Relaxed surfaces of Si7Os (R-3)

Miller indices refer to the conventional cell with roughly a = 9.8 Å, c = 4.7 Å. A slab's termination, or an adsorbate's site, needn't be the most stable one. Unless it was free, the lattice is the bulk crystal's, which may come from another functional.

A (02-21) slab (8 Os and 56 Si atoms), relaxed in r2SCAN:
64
Lattice="6.453 0 0 1.9885 12.7519 0 0 0 26.9186" pbc="T T F"
Si 0.415 0.712 7.484
Si 2.196 2.595 7.899
Si 4.355 1.396 7.977
Si 3.023 9.192 7.957
Si 4.956 7.993 8.077
Si 4.389 5.831 8.803
Si 6.292 4.489 8.89
Os 2.164 4.912 8.919
Os 3.063 11.533 8.887
Si 5.431 12.214 8.931
Si 7.275 10.815 8.967
Si 2.108 7.369 9.348
Si 6.589 8.663 9.634
Si 1.227 1.102 9.715
Si 5.571 2.388 9.777
Si 4.244 9.756 9.935
Si 3.172 3.264 10.083
Si 0.996 5.151 11.017
Si 5.367 6.363 11.027
Si 4.403 0.018 11.139
Si 2.017 11.62 11.075
Si 2.933 8.077 11.551
Os 5.335 8.805 11.847
Si 1.975 1.694 11.877
Os 4.341 2.418 11.972
Si 7.707 9.639 12.186
Si 6.711 3.26 12.308
Si 4.31 4.827 12.496
Si 5.342 11.194 12.571
Si 2.293 6.086 12.731
Si 3.307 12.408 12.9
Si 6.43 7.478 13.354
Si 5.482 1.221 13.565
Si 4.141 9.042 14.018
Si 3.166 2.612 14.188
Si 2.105 10.256 14.348
Si 1.149 3.871 14.422
Si 5.201 5.438 14.611
Si 6.193 11.811 14.732
Os 1.118 6.281 14.947
Si 3.484 7.004 15.042
Os 2.113 12.645 15.072
Si 2.525 0.621 15.368
Si 7.509 8.68 15.78
Si 5.431 9.831 15.843
Si 6.545 2.335 15.891
Si 4.462 3.547 15.902
Si 2.287 5.435 16.836
Si 3.204 11.694 16.984
Si 6.341 6.31 17.142
Si 4.232 7.597 17.204
Si 5.323 0.036 17.284
Si 3.351 1.329 17.571
Os 3.294 3.787 18
Si 5.62 4.21 18.028
Si 2.016 9.237 17.988
Os 4.385 9.918 18.031
Si 6.625 10.636 17.951
Si 1.07 2.867 18.115
Si 0.503 0.705 18.842
Si 7.557 7.302 18.942
Si 3.263 6.103 19.02
Si 4.425 12.259 18.962
Si 5.044 7.986 19.435

A (02-21) slab (4 Os and 28 Si atoms), relaxed in r2SCAN with the first 13 atoms held:
32
Lattice="6.453 0 0 -0.9942 6.376 0 0 0 26.2441" pbc="T T F"
Si 1.131 0.134 10.999
Si 5.735 4.299 11.15
Si 4.507 1.677 11.646
Os 3.348 3.911 11.892
Si 2.19 6.145 12.138
Si 0.962 3.523 12.634
Si 0.107 1.312 12.785
Si 4.465 5.215 13.459
Si 3.364 2.741 14.134
Si 2.508 0.53 14.285
Si 0.286 4.284 14.781
Os 0.122 0.142 15.027
Si 5.417 2.377 15.273
Si 5.778 0.264 7.347
Si 3.537 1.759 7.856
Si 4.433 4.051 7.894
Os 1.134 1.261 8.804
Si 0.025 3.484 8.895
Si 1.162 5.513 8.884
Si 5.243 1.021 9.557
Si 3.342 5.121 9.7
Si 2.576 2.566 10.082
Si 3.179 6.116 15.799
Si 2.345 3.879 15.886
Si 0.841 1.356 16.918
Si -0.724 5.278 17.246
Si 4.723 3.141 17.529
Os 2.359 2.708 17.949
Si 3.505 0.603 18.048
Si 1.491 4.898 18.026
Si 5.694 0.345 18.795
Si 0.11 2.451 18.909

A (11-20) slab (6 Os and 42 Si atoms), relaxed in r2SCAN with the first 18 atoms held:
48
Lattice="5.8685 0 0 -2.4546 8.9669 0 0 0 29.0857" pbc="T T F"
Si 0.977 0.359 12.092
Si -0.25 4.842 12.092
Si 2.374 3.771 12.864
Si 1.146 8.255 12.864
Si 4.588 2.954 13.1
Si 3.361 7.437 13.1
Si 1.344 1.883 13.873
Si 0.116 6.366 13.873
Si 3.314 0.816 14.661
Si 2.087 5.299 14.661
Si 0 0 15.433
Os -0.614 2.242 15.433
Si -1.227 4.483 15.433
Os -1.841 6.725 15.433
Si 1.327 3.667 16.206
Si 0.099 8.151 16.206
Si 3.298 2.601 16.994
Si 2.07 7.084 16.994
Si 4.196 2.436 7.506
Si 2.666 0.687 8.123
Si 0.228 1.155 8.16
Si 1.653 5.878 8.159
Si -0.72 6.036 8.274
Si 3.597 4.299 8.793
Si 2.123 8.234 8.918
Si -0.209 2.905 9.779
Si -1.491 7.596 9.806
Si 2.17 2.136 10.093
Si 0.687 6.558 10.326
Os 1.775 4.427 10.493
Os 0.443 8.931 10.616
Si 4.798 1.353 11.35
Si 3.608 5.846 11.318
Si -1.101 5.861 17.685
Si 0.009 1.569 17.795
Si 2.222 0.705 18.015
Si 1.14 5.181 18.092
Si 2.292 8.649 18.736
Si 3.745 4.045 18.855
Si -1.414 7.588 19.226
Si -0.104 3.067 19.73
Os 2.808 0.029 20.258
Os 1.878 4.561 20.284
Si 2.367 2.294 20.514
Si 0.41 6.493 20.7
Si 4.91 1.018 20.818
Si 3.718 6.084 21.019
Si -1.708 8.442 21.448

A (12-32) slab (6 Os and 42 Si atoms), relaxed in r2SCAN:
48
Lattice="6.453 0 0 -2.2323 10.6179 0 0 0 24.2133" pbc="T T F"
Si 0.551 10.46 7.222
Si -0.633 8.277 7.282
Si 1.728 6.91 7.37
Si 3.318 8.87 7.385
Si 5.014 3.086 7.527
Os 5.099 0.646 7.601
Si 3.215 4.747 7.604
Si 1.001 1.34 7.674
Si 1.913 3.247 8.913
Si 3.583 1.364 9.103
Si -0.172 4.413 9.093
Os 0.035 6.894 9.328
Si 4.143 6.043 9.366
Si -0.299 9.414 9.407
Si 2.423 7.66 9.534
Si 4.112 10.587 9.534
Si 5.387 3.207 11.03
Si 2.955 9.313 11.111
Si 0.653 1.563 11.162
Os 3.017 2.365 11.161
Si 3.116 4.839 11.181
Si 0.882 10.472 11.197
Si -0.966 7.684 11.262
Si 1.098 6.06 11.432
Si -0.348 4.729 12.782
Si 6.321 0.317 13.017
Si 1.717 3.105 12.952
Si 4.088 5.95 13.032
Si 4.248 1.476 13.102
Os 4.186 8.423 13.053
Si 0.097 9.226 13.051
Si 1.817 7.582 13.183
Si 3.091 0.202 14.679
Si 4.781 3.129 14.679
Si 1.049 1.375 14.806
Si 3.06 4.746 14.847
Os 0.716 3.895 14.886
Si 0.923 6.376 15.12
Si 3.621 9.425 15.11
Si -1.162 7.542 15.301
Si -0.251 9.449 16.539
Si 3.988 6.042 16.61
Os 2.104 10.143 16.613
Si 2.189 7.703 16.686
Si 3.885 1.919 16.829
Si 5.475 3.879 16.844
Si 1.383 2.511 16.931
Si 0.199 0.329 16.992

A (41-50) slab (6 Os and 42 Si atoms), relaxed in r2SCAN with the first 16 atoms held:
48
Lattice="4.6484 0 0 -1.5495 14.9756 0 0 0 24.0613" pbc="T T F"
Si 3.187 11.643 10.901
Si 1.461 14.02 10.895
Si 1.461 0.832 11.11
Si 0 3.209 11.104
Os 2.324 3.209 11.104
Si 3.187 5.586 11.098
Si 1.638 7.374 11.313
Si -0.088 9.751 11.307
Si 3.011 8.671 12.748
Si 0.088 6.294 12.754
Si 0.088 0.238 12.951
Si 1.461 10.459 12.963
Si 0 12.836 12.957
Os 2.324 12.836 12.957
Si 3.187 2.026 13.166
Si 1.461 4.403 13.16
Si 2.008 7.906 7.08
Si -0.309 9.248 7.173
Si 1.556 13.892 7.173
Os -0.771 13.895 7.512
Si 1.26 1.28 7.576
Si -0.084 3.34 7.574
Si 3.031 5.504 7.56
Si 3.404 11.532 7.602
Si 3.119 2.073 8.963
Si 1.444 4.438 9.017
Si 3.128 8.402 9.227
Si 1.673 10.871 9.161
Si -0.112 6.23 9.254
Os 0.811 8.558 9.343
Si 4.526 0.149 9.411
Si 0.13 12.715 9.427
Si -0.13 3.331 14.634
Si 1.672 0.921 14.651
Os 3.838 7.488 14.718
Si 1.521 7.643 14.834
Si 0.112 9.815 14.807
Si 2.975 5.174 14.9
Si 3.205 11.607 15.044
Si 1.53 13.972 15.098
Os 0.771 2.151 16.549
Si 1.245 4.513 16.459
Si 1.618 10.542 16.501
Si 0.084 12.705 16.487
Si -1.26 14.765 16.485
Si 3.092 2.153 16.888
Si 0.309 6.798 16.888
Si 2.64 8.139 16.981
